Relaxed structures from a DFT study of interstitial H in amorphous In-Ga-Zn oxide (In:Ga:Zn = 1:2:1)

They can include metastable forms and reference structures, such as a clean host or a free molecule. Learned potentials proposed many of the starting structures, and made any amorphous part.

A periodic cell (Ga36In18O99Zn18), relaxed in r2SCAN:
171
Lattice="12.8828 0 0 0 12.8828 0 0 0 12.8828" pbc="T T T"
O 11.421 0.103 0.061
O 3.658 5.576 0.355
O 3.347 2.638 0.57
Ga 1.153 9.242 0.583
O 12.707 5.247 0.824
Zn 4.845 1.33 0.917
O 9.448 6.748 0.868
Ga 4.602 7.173 0.874
O 10.316 10.011 0.905
In 1.7 6.328 0.982
O 6.384 6.62 1.121
In 11.016 8.094 1.182
O 8.709 2.045 1.291
Ga 9.348 3.813 1.329
Ga 2.357 12.012 1.412
Zn 12.279 1.023 1.52
Ga 6.217 4.76 1.494
In 8.385 10.504 1.483
O 2.295 10.206 1.631
Ga 5.26 11.128 1.601
O 6.894 11.938 1.565
O 0.258 8.098 1.75
O 4.064 12.539 1.836
O 3.176 7.489 1.992
O 7.904 4.641 2.172
O 1.094 0.147 2.271
Zn 3.295 3.818 2.312
Zn 8.143 6.817 2.342
O 5.178 9.523 2.435
O 5.882 1.802 2.489
Ga 12.512 4.429 2.534
O 10.634 3.91 2.643
O 1.698 4.93 2.643
Ga 7.665 1.462 2.722
O 12.814 2.579 2.817
O 7.888 8.781 2.775
O 4.961 4.755 2.86
Zn 3.321 9.121 2.939
O 11.144 0.31 3.294
O 11.027 8.042 3.321
Ga 1.427 1.68 3.431
O 9.637 10.761 3.358
Ga 12.774 8.575 3.541
O 3.058 2.399 3.603
Ga 6.347 8.982 3.842
O 7.969 0.08 3.932
Zn 12.78 12.149 3.858
Zn 4.658 1.311 3.961
In 10.717 2.278 4.033
O 8.502 2.584 4.128
O 12.357 5.448 4.094
O 8.817 6.427 4.087
O 0.178 10.297 4.093
Zn 8.271 4.481 4.258
Ga 9.682 12.281 4.312
Ga 5.131 5.69 4.436
O 5.324 7.534 4.418
In 9.433 8.994 4.375
In 1.528 5.747 4.574
Zn 10.706 6.146 4.711
O 1.088 7.785 4.712
O 3.306 9.615 4.804
O 5.961 10.584 4.838
O 3.582 12.694 4.792
O 0.762 0.774 4.873
O 6.632 5.083 5.374
O 3.509 5.868 5.412
Ga 4.275 11.101 5.375
O 7.599 8.731 5.468
O 9.988 0.712 5.677
O 5.598 1.782 5.714
In 7.779 1.147 5.775
O 1.44 4 5.772
In 1.359 9.627 5.813
O 11.371 2.931 5.897
Ga 2.123 0.225 5.983
O 10.228 7.761 5.968
O 9.083 11.06 6.044
O 9.419 4.982 6.069
In 8.105 6.71 6.11
In 4.029 7.872 6.118
Ga 7.257 10.636 6.172
O 1.31 11.591 6.54
Zn 6.356 3.519 6.605
Ga 0.024 3.514 6.79
O 6.713 12.458 6.811
In 3.099 3.493 6.873
Ga 11.297 1.183 7.01
Ga 4.896 0.576 7.05
O 3.098 1.377 7.082
O 12.565 9.384 7.086
O 4.225 11.582 7.179
O 7.88 2.579 7.315
O 2.835 9.075 7.328
O 0.215 1.751 7.45
Ga 10.088 3.928 7.385
Ga 10.994 8.513 7.424
O 4.853 4.061 7.6
O 5.385 7.235 7.557
O 11.321 12.308 7.68
O 11.914 4.741 7.764
Ga 9.694 11.429 7.774
O 6.853 9.992 7.861
O 10.368 2.244 8.217
O 8.04 7.109 8.189
In 0.048 11.132 8.184
Ga 6.621 8.298 8.424
O 10.12 9.778 8.493
O 1.894 3.81 8.603
Ga 3.271 10.402 8.611
Zn 5.215 5.577 8.664
O 5.446 0.878 8.86
O 11.127 7.384 8.9
In 6.304 11.742 8.918
O 8.606 12.442 8.938
In 8.56 1.704 9.141
O 9.422 4.493 9.089
Ga 12.12 5.89 9.182
O 1.835 11.424 9.198
In 1.127 1.801 9.299
Ga 8.326 5.874 9.54
O 0.974 6.485 9.599
Ga 2.265 5.122 9.835
O 4.5 11.069 9.822
O 6.684 5.127 9.908
O 3.832 6.081 9.967
O 2.92 8.882 10.008
O 5.986 8.379 10.137
O 0.099 9.517 10.081
O 12.847 0.118 10.253
Ga 4.542 1.524 10.324
O 12.477 2.773 10.393
Zn 10.536 3.502 10.376
Ga 1.292 8.151 10.422
In 10.95 8.904 10.398
O 2.715 1.335 10.511
Ga 4.256 7.771 10.573
O 4.64 3.346 10.652
O 7.029 11.043 10.74
O 11.585 5.224 10.824
Zn 8.902 11.549 10.757
O 10.112 1.666 10.947
O 7.524 2.252 10.862
Ga 6.454 3.706 11.042
O 10.64 10.838 11.016
O 8.817 6.673 11.103
In 0.941 11.382 11.07
Ga 11.861 1.17 11.413
O 2.041 4.361 11.503
Zn 3.979 11.866 11.48
Ga 6.151 9.593 11.668
O 5.151 0.656 11.909
O 11.316 7.652 12.033
In 0.037 4.006 12.053
Ga 10.301 6.026 12.071
Ga 3.834 4.022 12.248
O 1.561 7.879 12.276
O 4.765 8.202 12.276
Zn 8.846 1.378 12.37
Zn 2.076 1.507 12.376
O 2.303 12.34 12.44
Zn 6.713 12.342 12.372
O 8.65 12.357 12.507
O 9.99 4.224 12.554
Zn 7.814 7.376 12.632
O 5.13 10.848 12.646
Ga 11.141 11.215 12.745
O 0.235 2.02 12.795
O 5.852 3.932 12.805
O 7.588 9.234 12.761
O 0.065 10.552 12.775

A periodic cell (Ga36HIn18O99Zn18, charge +1), relaxed in r2SCAN:
172
Lattice="12.8828 0 0 0 12.8828 0 0 0 12.8828" pbc="T T T"
O 11.288 0.109 0.017
O 0.048 10.552 -0.001
O 3.684 5.675 0.261
O 3.335 2.687 0.571
Ga 1.175 9.234 0.672
O 12.75 5.203 0.798
O 9.386 6.885 0.837
Ga 4.609 7.257 0.839
Zn 4.797 1.379 0.917
In 1.738 6.322 1.012
O 6.402 6.695 1.098
In 8.216 10.496 1.103
In 10.994 8.17 1.244
O 10.278 10.148 1.162
O 8.717 1.866 1.325
Ga 9.241 3.681 1.32
Ga 6.208 4.811 1.439
Ga 2.339 12.009 1.447
Zn 12.222 1.034 1.52
O 2.411 10.2 1.586
Ga 5.311 11.277 1.67
O 6.979 12.09 1.737
O 0.271 8.074 1.794
O 4.024 12.586 1.943
O 3.227 7.523 2.021
O 7.876 4.627 2.126
O 1.021 0.105 2.228
Zn 8.158 6.902 2.332
Zn 3.288 3.768 2.367
O 5.29 9.62 2.425
Ga 7.575 0.937 2.507
O 5.907 1.711 2.465
O 10.627 3.858 2.523
Ga 12.495 4.401 2.492
O 1.751 4.938 2.642
O 12.859 2.589 2.794
O 4.96 4.762 2.818
O 8.043 9.038 2.765
Zn 3.439 9.167 2.953
O 11.125 0.433 3.211
Ga 1.382 1.589 3.417
O 11.057 8.039 3.353
O 3.038 2.285 3.592
Ga 12.818 8.551 3.584
Ga 6.438 9.043 3.843
Zn 12.584 11.987 3.804
Zn 4.703 1.367 3.961
In 10.645 2.332 4.026
O 12.341 5.442 4.029
O 8.816 6.397 4.031
O 0.521 10.253 3.976
O 8.118 12.828 3.984
O 10.757 10.812 4.069
O 8.519 2.582 4.169
Zn 8.225 4.453 4.184
Ga 5.157 5.74 4.373
O 5.35 7.588 4.391
In 9.574 9.162 4.404
Ga 9.845 12.307 4.429
In 1.507 5.754 4.551
Zn 10.698 6.136 4.679
O 0.797 0.606 4.838
O 1.07 7.761 4.812
O 3.409 9.636 4.85
O 6.02 10.614 4.854
O 6.653 5.155 5.334
O 3.877 12.768 5.342
O 3.543 5.814 5.391
O 7.698 8.761 5.4
O 5.668 1.99 5.619
Ga 4.397 11.02 5.611
O 10.008 0.766 5.72
In 7.81 1.213 5.71
O 1.441 4.02 5.735
In 1.462 9.713 5.762
O 11.401 2.944 5.88
In 8.137 6.731 6.047
O 10.289 7.796 5.956
Ga 2.082 0.332 6.095
O 9.463 5.026 6.093
In 3.983 7.835 6.126
O 9.043 11.125 6.078
Ga 7.278 10.669 6.197
Zn 6.46 3.634 6.592
O 1.453 11.605 6.687
Ga 0.036 3.531 6.76
In 3.154 3.693 6.809
O 6.546 12.527 6.764
Ga 4.906 0.83 6.887
Ga 11.317 1.216 7.002
O 3.068 1.557 7.107
O 7.913 2.598 7.304
O 2.561 8.802 7.337
O 12.679 9.288 7.277
O 0.268 1.734 7.404
Ga 10.092 3.931 7.409
O 4.388 10.864 7.447
O 5.385 7.27 7.539
Ga 10.905 8.455 7.49
O 11.393 12.275 7.538
O 4.928 4.066 7.621
O 11.93 4.724 7.777
H 0.415 8.724 7.778
Ga 9.742 11.444 7.76
O 7.062 10.004 7.903
O 8.069 7.119 8.14
O 10.403 2.248 8.231
In 0.131 11.346 8.303
Ga 6.652 8.315 8.388
O 1.921 3.899 8.546
O 10.206 9.806 8.515
Zn 5.275 5.601 8.659
Ga 3.225 10.069 8.734
O 5.203 0.767 8.778
In 5.986 11.637 8.785
O 11.153 7.348 8.942
O 8.747 12.469 8.917
In 8.586 1.681 9.119
O 9.453 4.515 9.128
In 1.209 1.936 9.231
Ga 12.075 5.793 9.246
O 1.918 11.262 9.324
Ga 8.362 5.919 9.525
O 0.916 6.425 9.693
Ga 2.286 5.136 9.844
O 6.721 5.194 9.948
O 3.887 6.012 9.988
O 2.874 8.636 9.968
O 5.997 8.334 10.101
O 4.466 10.741 10.106
O 0.086 9.46 10.178
O 12.817 12.862 10.182
Ga 4.488 1.574 10.263
O 12.513 2.748 10.346
O 2.666 1.335 10.509
Ga 1.233 8.066 10.543
In 10.931 8.838 10.455
O 4.615 3.376 10.612
Zn 10.317 3.553 10.621
Ga 4.298 7.686 10.601
O 6.949 11.191 10.573
Zn 8.853 11.475 10.637
O 7.359 2.17 10.68
O 11.54 5.182 10.912
O 10.114 1.655 11.006
Ga 6.45 3.693 10.976
O 8.905 6.794 11.042
O 10.525 10.715 11.148
In 0.948 11.324 11.154
Ga 11.91 1.162 11.299
O 2.061 4.324 11.487
Ga 5.989 9.75 11.48
Zn 3.947 11.879 11.555
O 5.05 0.729 11.878
In 0.074 3.968 12.029
Ga 10.273 6.065 12.142
O 11.363 7.653 12.127
Zn 6.67 12.556 12.072
Ga 3.861 4.066 12.235
O 4.711 8.337 12.258
Zn 2.075 1.529 12.383
O 1.581 7.882 12.357
O 9.768 4.267 12.535
Zn 7.75 7.399 12.518
O 7.502 9.259 12.497
O 8.517 12.17 12.49
O 2.286 12.357 12.478
Zn 9.342 0.998 12.639
O 5.3 11.046 12.718
O 0.194 1.952 12.752
O 5.845 3.966 12.754
Ga 11.135 11.172 12.816

A periodic cell (Ga36HIn18O99Zn18, charge +1), relaxed in HSE06:
172
Lattice="12.8828 0 0 0 12.8828 0 0 0 12.8828" pbc="T T T"
O 11.278 0.106 0.029
O 3.665 5.651 0.27
O 3.327 2.673 0.562
Ga 1.155 9.231 0.673
O 12.785 5.188 0.813
O 9.383 6.89 0.843
Ga 4.601 7.229 0.821
Zn 4.771 1.359 0.9
In 1.742 6.323 1.036
O 6.393 6.682 1.097
In 8.215 10.474 1.089
In 10.98 8.175 1.242
O 10.266 10.143 1.152
O 8.717 1.852 1.334
Ga 9.249 3.664 1.334
Ga 6.215 4.806 1.433
Ga 2.326 11.992 1.418
Zn 12.223 1.041 1.527
O 2.383 10.191 1.597
Ga 5.311 11.264 1.648
O 0.249 8.085 1.797
O 6.991 12.037 1.758
O 4.016 12.562 1.888
O 3.238 7.518 2.01
O 7.881 4.62 2.118
O 1.029 0.098 2.214
Zn 8.172 6.904 2.345
O 5.913 1.673 2.432
Zn 3.296 3.781 2.371
O 5.291 9.635 2.44
Ga 7.564 0.884 2.467
O 10.646 3.824 2.522
Ga 12.505 4.394 2.502
O 1.767 4.956 2.663
O 0.014 2.592 2.768
O 4.982 4.762 2.824
O 8.041 9.026 2.763
Zn 3.449 9.162 2.942
O 11.14 0.453 3.242
O 11.046 8.049 3.343
Ga 1.401 1.584 3.389
O 3.054 2.276 3.569
Ga 12.801 8.558 3.585
Ga 6.45 9.048 3.845
Zn 12.595 12.002 3.813
Zn 4.727 1.387 3.951
In 10.634 2.34 4.045
O 12.349 5.437 4.032
O 8.833 6.39 4.044
O 0.487 10.251 4.015
O 8.127 12.868 3.983
O 10.717 10.822 4.051
O 8.549 2.627 4.228
Zn 8.209 4.474 4.178
Ga 5.162 5.758 4.371
O 5.376 7.598 4.4
In 9.58 9.163 4.4
Ga 9.842 12.324 4.437
In 1.508 5.767 4.558
Zn 10.716 6.141 4.709
O 0.839 0.615 4.824
O 1.045 7.761 4.809
O 3.409 9.622 4.851
O 6.036 10.596 4.873
O 6.657 5.176 5.339
O 3.918 12.743 5.311
O 3.542 5.859 5.358
O 7.732 8.762 5.401
O 5.688 1.979 5.6
Ga 4.408 10.996 5.609
O 10.004 0.781 5.725
In 7.821 1.232 5.707
O 1.452 4.066 5.776
In 1.465 9.693 5.762
O 11.425 2.951 5.876
Ga 2.153 0.313 6.031
In 8.163 6.741 6.049
O 10.324 7.828 5.962
O 9.493 5.064 6.137
In 3.985 7.834 6.121
O 9.046 11.153 6.096
Ga 7.293 10.676 6.208
Zn 6.446 3.635 6.575
O 1.502 11.607 6.645
Ga 0.043 3.542 6.767
In 3.137 3.658 6.837
O 6.544 12.52 6.772
Ga 4.94 0.822 6.87
Ga 11.302 1.258 7.002
O 3.104 1.546 7.049
O 7.839 2.551 7.331
O 2.559 8.792 7.325
O 12.693 9.353 7.311
O 0.255 1.761 7.435
O 4.374 10.844 7.439
Ga 10.13 3.988 7.451
Ga 10.934 8.486 7.498
O 11.398 12.315 7.527
O 4.906 4.096 7.578
O 5.355 7.29 7.555
O 11.951 4.734 7.803
H 0.426 8.819 7.838
Ga 9.76 11.46 7.768
O 7.044 10 7.897
O 8.044 7.106 8.136
O 10.372 2.282 8.216
In 0.173 11.457 8.233
Ga 6.643 8.313 8.381
O 10.211 9.821 8.519
O 1.927 3.884 8.567
Zn 5.257 5.604 8.65
Ga 3.204 10.052 8.723
O 5.178 0.746 8.771
In 5.943 11.614 8.772
O 11.179 7.374 8.947
O 8.787 12.488 8.931
In 8.574 1.683 9.11
O 9.461 4.539 9.151
In 1.164 1.969 9.263
Ga 12.076 5.81 9.272
O 1.882 11.231 9.309
Ga 8.335 5.914 9.529
O 0.922 6.41 9.721
Ga 2.289 5.126 9.857
O 6.706 5.167 9.925
O 3.883 6.004 9.999
O 2.874 8.615 9.959
O 5.997 8.332 10.094
O 4.441 10.73 10.088
Ga 4.458 1.557 10.246
O 0.108 9.426 10.238
O 12.809 12.874 10.19
O 12.486 2.765 10.368
O 2.639 1.333 10.486
In 10.967 8.856 10.458
O 6.938 11.173 10.539
O 4.607 3.35 10.616
Ga 4.304 7.682 10.586
Ga 1.251 8.042 10.572
Zn 8.85 11.472 10.631
O 7.378 2.182 10.681
Zn 10.304 3.561 10.65
O 11.542 5.195 10.932
O 10.114 1.659 11.015
Ga 6.436 3.68 10.968
O 8.865 6.752 11.06
In 0.907 11.308 11.131
O 10.518 10.706 11.164
Ga 11.898 1.166 11.314
O 2.055 4.296 11.483
Ga 6.001 9.734 11.469
Zn 3.937 11.853 11.551
O 5.03 0.709 11.85
In 0.072 3.973 12.042
Zn 6.652 12.538 12.013
Ga 10.253 6.067 12.145
O 11.325 7.661 12.13
Ga 3.854 4.048 12.236
O 4.723 8.309 12.246
Zn 2.063 1.514 12.368
O 1.585 7.87 12.384
O 2.262 12.325 12.448
Zn 7.734 7.387 12.53
O 7.503 9.251 12.492
O 8.486 12.168 12.48
Zn 9.331 0.984 12.636
O 9.786 4.267 12.561
O 0.186 1.951 12.741
O 5.838 3.978 12.744
O 5.309 11.028 12.699
Ga 11.134 11.172 12.822
O 0.042 10.555 12.881

A periodic cell (Ga36HIn18O99Zn18, charge +1), relaxed in r2SCAN:
172
Lattice="12.8828 0 0 0 12.8828 0 0 0 12.8828" pbc="T T T"
O 11.36 0.122 0.012
O 3.383 2.668 0.547
Ga 1.098 9.215 0.582
O 12.764 5.237 0.801
Zn 4.798 1.26 0.91
O 9.425 6.826 0.908
In 1.749 6.353 1.032
O 8.7 2.033 1.241
O 10.279 10.187 1.188
In 8.239 10.541 1.181
Ga 9.32 3.804 1.31
Ga 4.916 7.773 1.287
In 10.966 8.199 1.269
O 6.498 6.762 1.421
Ga 5.078 11.033 1.43
O 6.691 11.867 1.376
Ga 2.246 11.992 1.361
Zn 12.214 1.06 1.492
Ga 6.212 4.869 1.487
O 2.356 10.166 1.52
O 0.257 8.068 1.785
O 3.974 12.476 1.767
O 3.259 7.494 2.026
O 0.981 0.08 2.236
O 7.874 4.584 2.156
Zn 3.279 3.701 2.346
O 5.218 9.385 2.312
Zn 8.232 6.962 2.433
O 5.89 1.696 2.455
Ga 12.53 4.449 2.494
O 10.633 3.964 2.594
O 1.777 4.934 2.619
Ga 7.693 1.452 2.687
O 12.844 2.63 2.835
O 4.907 4.755 2.794
O 8.091 9.116 2.85
Zn 3.101 9.134 3.007
O 11.104 0.547 3.116
Ga 1.34 1.564 3.43
O 11.049 8.115 3.401
O 2.992 2.278 3.594
Ga 12.84 8.534 3.59
Zn 12.638 11.923 3.825
O 8.117 12.843 3.769
Zn 4.642 1.256 3.913
Ga 6.478 8.991 3.86
In 10.765 2.412 4.037
O 12.381 5.5 4.026
O 0.629 10.195 3.971
O 8.48 2.549 4.102
O 8.844 6.389 4.089
O 10.822 10.92 4.067
Zn 8.245 4.467 4.22
Ga 9.879 12.439 4.192
Ga 5.159 5.687 4.378
O 5.414 7.533 4.353
In 1.554 5.694 4.568
Zn 10.74 6.234 4.64
In 9.618 9.285 4.55
O 3.528 12.62 4.64
O 6.002 10.608 4.732
O 0.674 0.595 4.846
O 1.127 7.713 4.788
O 3.398 9.542 4.834
O 6.638 5.06 5.327
Ga 4.31 11.104 5.252
O 3.552 5.868 5.367
O 7.665 8.743 5.442
O 10.006 0.772 5.633
O 5.633 1.759 5.615
In 7.827 1.119 5.707
O 1.455 3.942 5.714
Ga 2.129 0.176 5.887
O 11.442 2.971 5.916
In 1.421 9.56 5.872
O 10.261 7.789 5.999
O 9.42 4.966 6.083
In 8.179 6.721 6.101
In 4.078 7.841 6.098
O 9.035 11.01 6.077
Ga 7.226 10.662 6.151
Zn 6.377 3.52 6.575
O 1.518 11.522 6.644
In 3.139 3.439 6.771
O 6.742 12.47 6.757
O 3.143 1.335 6.948
Ga 0.114 3.505 6.873
Ga 4.959 0.615 6.986
Ga 11.3 1.213 6.974
O 4.301 11.624 7.046
O 12.591 9.424 7.095
O 7.818 2.497 7.305
O 0.228 1.691 7.436
Ga 10.159 3.957 7.396
O 2.911 9.063 7.395
O 5.445 7.148 7.475
Ga 11.04 8.516 7.463
O 4.851 4.024 7.576
O 11.302 12.322 7.622
O 11.952 4.745 7.787
O 6.772 9.985 7.807
Ga 9.697 11.413 7.765
In 0.05 11.212 8.148
O 10.346 2.245 8.179
O 8.073 7.147 8.206
Ga 6.612 8.272 8.329
Ga 3.264 10.653 8.344
O 1.805 3.726 8.448
O 10.187 9.799 8.532
Zn 5.188 5.561 8.659
O 5.45 0.852 8.814
O 11.16 7.383 8.931
In 6.302 11.739 8.887
O 8.591 12.402 8.947
In 8.552 1.704 9.124
O 9.457 4.514 9.101
Ga 12.123 5.87 9.22
O 1.805 11.344 9.243
In 1.081 1.771 9.311
Ga 8.338 5.878 9.543
O 0.996 6.405 9.616
Ga 2.221 4.962 9.745
O 4.44 11.079 9.695
H 4.801 8.588 9.825
O 6.697 5.113 9.863
O 3.823 5.795 10.01
O 5.786 8.506 9.978
O 12.783 0.066 10.211
O 0.168 9.44 10.153
Ga 4.533 1.468 10.282
O 3.162 8.444 10.315
O 2.707 1.25 10.447
O 12.411 2.759 10.376
Ga 1.391 8.096 10.4
In 11.007 8.88 10.428
Zn 10.456 3.545 10.487
O 4.678 3.249 10.661
Zn 8.866 11.491 10.734
O 6.944 11.06 10.755
O 10.065 1.651 10.916
O 7.499 2.229 10.871
O 11.584 5.26 10.878
Ga 6.455 3.714 11.027
O 8.791 6.667 11.132
O 10.565 10.746 11.134
In 0.853 11.342 11.094
O 2.009 4.037 11.338
Ga 11.824 1.16 11.372
Ga 3.816 7.08 11.392
Zn 3.864 11.812 11.375
Ga 6.041 9.548 11.585
O 5.076 0.571 11.882
In 0.038 3.989 12.043
Ga 10.298 6.078 12.122
O 11.283 7.713 12.134
Ga 3.805 4.031 12.165
Zn 2.072 1.539 12.319
O 1.545 7.843 12.316
Zn 6.662 12.402 12.275
Zn 8.854 1.328 12.36
O 5.142 7.918 12.351
O 2.222 12.339 12.397
O 9.942 4.263 12.538
O 4.836 10.606 12.536
O 8.611 12.285 12.517
Zn 7.739 7.314 12.647
O 7.546 9.196 12.621
O 5.802 4.193 12.734
O 0.217 1.997 12.773
O 3.465 5.778 12.76
O 12.879 10.543 12.846
Ga 11.089 11.232 12.825

A periodic cell (Ga36HIn18O99Zn18, charge +1), relaxed in HSE06:
172
Lattice="12.8828 0 0 0 12.8828 0 0 0 12.8828" pbc="T T T"
O 11.332 0.139 0.024
O 3.382 2.655 0.547
Ga 1.06 9.224 0.58
O 12.806 5.225 0.807
Zn 4.788 1.241 0.905
O 9.429 6.842 0.92
In 1.769 6.353 1.026
O 10.267 10.202 1.181
In 8.233 10.524 1.178
O 8.708 2.043 1.251
Ga 9.331 3.809 1.322
Ga 4.937 7.763 1.283
In 10.946 8.224 1.266
O 6.682 11.831 1.348
Ga 2.234 11.978 1.33
O 6.507 6.75 1.449
Ga 5.071 11.011 1.401
Zn 12.22 1.068 1.492
Ga 6.223 4.857 1.494
O 2.322 10.16 1.523
O 3.965 12.447 1.722
O 0.215 8.096 1.787
O 3.276 7.492 2
O 0.99 0.083 2.214
O 7.886 4.586 2.166
O 5.221 9.378 2.301
O 5.901 1.685 2.439
Zn 3.286 3.706 2.356
Ga 12.556 4.445 2.494
Zn 8.247 6.927 2.45
O 10.659 3.951 2.585
O 1.796 4.956 2.628
Ga 7.7 1.476 2.699
O 12.869 2.633 2.83
O 4.92 4.755 2.796
O 8.096 9.119 2.858
Zn 3.126 9.13 2.982
O 11.117 0.571 3.138
Ga 1.353 1.553 3.408
O 11.038 8.142 3.405
O 2.998 2.27 3.585
Ga 12.831 8.562 3.583
Zn 12.633 11.937 3.829
O 8.12 12.863 3.77
Zn 4.661 1.269 3.912
Ga 6.497 8.984 3.865
In 10.765 2.429 4.035
O 12.397 5.496 4.019
O 0.609 10.209 3.996
O 8.495 2.553 4.113
O 8.877 6.376 4.111
O 10.796 10.939 4.062
Ga 9.877 12.465 4.185
Zn 8.247 4.468 4.266
Ga 5.161 5.699 4.376
O 5.433 7.542 4.356
In 1.559 5.713 4.567
Zn 10.782 6.319 4.569
In 9.617 9.308 4.565
O 3.564 12.599 4.6
O 6.023 10.587 4.744
O 0.713 0.587 4.833
O 1.098 7.721 4.778
O 3.406 9.537 4.816
Ga 4.329 11.089 5.232
O 6.625 5.061 5.322
O 3.545 5.924 5.331
O 7.692 8.731 5.447
O 9.993 0.77 5.643
O 5.661 1.732 5.603
In 7.833 1.113 5.721
Ga 2.18 0.155 5.837
O 1.457 3.999 5.761
O 11.433 2.974 5.905
In 1.435 9.544 5.859
O 10.287 7.808 6.005
O 9.349 4.942 6.144
In 8.234 6.735 6.12
In 4.088 7.849 6.089
O 9.04 10.994 6.101
Ga 7.236 10.656 6.167
Zn 6.37 3.513 6.56
O 1.569 11.513 6.616
In 3.101 3.406 6.816
O 6.753 12.457 6.768
O 3.165 1.324 6.901
Ga 0.085 3.522 6.859
Ga 4.982 0.609 6.977
Ga 11.279 1.242 6.977
O 4.308 11.63 7.014
O 12.611 9.45 7.087
O 7.766 2.448 7.334
Ga 10.145 3.986 7.444
O 2.92 9.074 7.371
O 0.203 1.722 7.45
O 4.825 4.032 7.524
O 5.42 7.158 7.482
Ga 11.072 8.533 7.468
O 11.302 12.348 7.621
O 11.94 4.75 7.802
O 6.765 9.976 7.81
Ga 9.707 11.42 7.776
In 0.063 11.26 8.067
O 10.314 2.261 8.173
O 8.051 7.145 8.219
Ga 6.59 8.267 8.33
Ga 3.232 10.687 8.295
O 1.803 3.712 8.48
O 10.226 9.815 8.535
Zn 5.181 5.543 8.632
O 5.425 0.827 8.813
O 11.2 7.406 8.934
In 6.276 11.722 8.881
O 8.598 12.4 8.951
In 8.546 1.692 9.132
O 9.46 4.537 9.14
Ga 12.124 5.873 9.239
O 1.762 11.345 9.21
In 1.036 1.795 9.329
Ga 8.31 5.877 9.556
O 1.002 6.387 9.641
O 4.401 11.085 9.657
Ga 2.222 4.95 9.765
H 4.777 8.593 9.836
O 6.683 5.088 9.851
O 3.835 5.757 10.004
O 5.762 8.514 9.973
O 12.776 0.094 10.235
O 0.208 9.416 10.203
Ga 4.508 1.447 10.278
O 2.681 1.263 10.426
O 12.39 2.785 10.394
Ga 1.41 8.062 10.449
O 3.178 8.391 10.361
In 11.055 8.901 10.427
Zn 10.425 3.568 10.546
O 4.679 3.217 10.681
O 6.926 11.05 10.738
Zn 8.859 11.481 10.729
O 10.061 1.662 10.925
O 7.503 2.229 10.868
O 11.586 5.284 10.901
Ga 6.448 3.7 11.027
O 10.562 10.743 11.137
In 0.827 11.344 11.065
O 8.752 6.637 11.156
Ga 11.813 1.178 11.389
O 2.005 4.031 11.355
Ga 3.884 7.03 11.381
Zn 3.865 11.775 11.37
Ga 6.054 9.529 11.579
O 5.06 0.541 11.866
In 0.041 3.999 12.047
Ga 10.28 6.098 12.124
O 11.24 7.739 12.135
Ga 3.806 4.011 12.172
Zn 2.062 1.532 12.302
O 5.208 7.861 12.348
Zn 6.656 12.383 12.258
Zn 8.868 1.313 12.377
O 1.504 7.835 12.352
O 2.21 12.314 12.366
O 4.819 10.548 12.52
O 8.599 12.279 12.505
O 9.948 4.283 12.556
O 7.557 9.198 12.613
O 5.811 4.196 12.736
O 3.466 5.763 12.747
Zn 7.714 7.31 12.663
O 0.209 2.004 12.765
O 12.869 10.569 12.836
Ga 11.079 11.248 12.819
